Relaxed crystal structures

MgAuAs (F-43m), relaxed in r2SCAN:
{"group": "F-43m", "cell": {"a": 6.222}, "sites": [["Mg", "4a", 0, 0, 0], ["Au", "4c", 0.25, 0.25, 0.25], ["As", "4b", 0.5, 0.5, 0.5]]}

CaAuBi (F-43m), relaxed in r2SCAN:
{"group": "F-43m", "cell": {"a": 6.906}, "sites": [["Ca", "4a", 0, 0, 0], ["Au", "4c", 0.25, 0.25, 0.25], ["Bi", "4b", 0.5, 0.5, 0.5]]}

YAuPb (F-43m), relaxed in r2SCAN:
{"group": "F-43m", "cell": {"a": 6.796}, "sites": [["Y", "4a", 0, 0, 0], ["Au", "4c", 0.25, 0.25, 0.25], ["Pb", "4b", 0.5, 0.5, 0.5]]}

BaAuBi (F-43m), relaxed in r2SCAN:
{"group": "F-43m", "cell": {"a": 7.395}, "sites": [["Ba", "4a", 0, 0, 0], ["Au", "4c", 0.25, 0.25, 0.25], ["Bi", "4b", 0.5, 0.5, 0.5]]}

LaAuPb (F-43m), relaxed in r2SCAN:
{"group": "F-43m", "cell": {"a": 7.048}, "sites": [["La", "4a", 0, 0, 0], ["Au", "4c", 0.25, 0.25, 0.25], ["Pb", "4b", 0.5, 0.5, 0.5]]}

LaAuPb (P-62m), no spin, relaxed in r2SCAN:
{"group": "P-62m", "cell": {"a": 7.954, "c": 4.458}, "sites": [["La", "3f", 0.6024, 0, 0], ["Pb", "3g", 0.2618, 0, 0.5], ["Au", "2d", "1/3", "2/3", 0.5], ["Au", "1a", 0, 0, 0]]}

ThAuPb (F-43m), relaxed in r2SCAN:
{"group": "F-43m", "cell": {"a": 6.992}, "sites": [["Th", "4a", 0, 0, 0], ["Au", "4c", 0.25, 0.25, 0.25], ["Pb", "4b", 0.5, 0.5, 0.5]]}

LaAuBi (F-43m), relaxed in r2SCAN:
{"group": "F-43m", "cell": {"a": 7.126}, "sites": [["La", "4a", 0, 0, 0], ["Au", "4c", 0.25, 0.25, 0.25], ["Bi", "4b", 0.5, 0.5, 0.5]]}

AcAuPb (F-43m), relaxed in r2SCAN:
{"group": "F-43m", "cell": {"a": 7.241}, "sites": [["Ac", "4a", 0, 0, 0], ["Au", "4c", 0.25, 0.25, 0.25], ["Pb", "4b", 0.5, 0.5, 0.5]]}

LiCaAu (F-43m), relaxed in r2SCAN:
{"group": "F-43m", "cell": {"a": 6.774}, "sites": [["Ca", "4a", 0, 0, 0], ["Au", "4c", 0.25, 0.25, 0.25], ["Li", "4b", 0.5, 0.5, 0.5]]}

CaYAu (F-43m), relaxed in r2SCAN:
{"group": "F-43m", "cell": {"a": 7.056}, "sites": [["Ca", "4a", 0, 0, 0], ["Au", "4c", 0.25, 0.25, 0.25], ["Y", "4b", 0.5, 0.5, 0.5]]}

AcAuTl (F-43m), relaxed in r2SCAN:
{"group": "F-43m", "cell": {"a": 7.233}, "sites": [["Ac", "4a", 0, 0, 0], ["Au", "4c", 0.25, 0.25, 0.25], ["Tl", "4b", 0.5, 0.5, 0.5]]}

CaAuPb (F-43m), relaxed in r2SCAN:
{"group": "F-43m", "cell": {"a": 6.91}, "sites": [["Ca", "4a", 0, 0, 0], ["Au", "4c", 0.25, 0.25, 0.25], ["Pb", "4b", 0.5, 0.5, 0.5]]}

SrAuPb (F-43m), relaxed in r2SCAN:
{"group": "F-43m", "cell": {"a": 7.162}, "sites": [["Sr", "4a", 0, 0, 0], ["Au", "4c", 0.25, 0.25, 0.25], ["Pb", "4b", 0.5, 0.5, 0.5]]}

YAuTl (F-43m), relaxed in r2SCAN:
{"group": "F-43m", "cell": {"a": 6.788}, "sites": [["Y", "4a", 0, 0, 0], ["Au", "4c", 0.25, 0.25, 0.25], ["Tl", "4b", 0.5, 0.5, 0.5]]}

CaAuPb (Pnma), relaxed in r2SCAN:
{"group": "Pnma", "cell": {"a": 7.485, "b": 4.834, "c": 8.399}, "sites": [["Ca", "4c", 0.0063, 0.25, 0.707], ["Au", "4c", 0.2867, 0.25, 0.4151], ["Pb", "4c", 0.1931, 0.25, 0.0873]]}

CaAuPb (P-6m2), relaxed in r2SCAN:
{"group": "P-6m2", "cell": {"a": 4.854, "c": 11.163}, "sites": [["Ca", "1a", 0, 0, 0], ["Ca", "2g", 0, 0, 0.3327], ["Au", "1f", "2/3", "1/3", 0.5], ["Au", "2h", "1/3", "2/3", 0.198], ["Pb", "1d", "1/3", "2/3", 0.5], ["Pb", "2i", "2/3", "1/3", 0.1507]]}

CaAuPb (Pmmn), relaxed in r2SCAN:
{"group": "Pmmn", "origin": 2, "cell": {"a": 4.852, "b": 14.911, "c": 8.411}, "sites": [["Ca", "2a", 0.25, 0.25, 0.7868], ["Ca", "2b", 0.25, 0.75, 0.789], ["Ca", "4e", 0.25, 0.002, 0.7211], ["Au", "4e", 0.25, 0.1402, 0.4145], ["Au", "4e", 0.25, 0.8967, 0.0857], ["Pb", "4e", 0.25, 0.1046, 0.0856], ["Pb", "4e", 0.25, 0.8546, 0.4161]]}
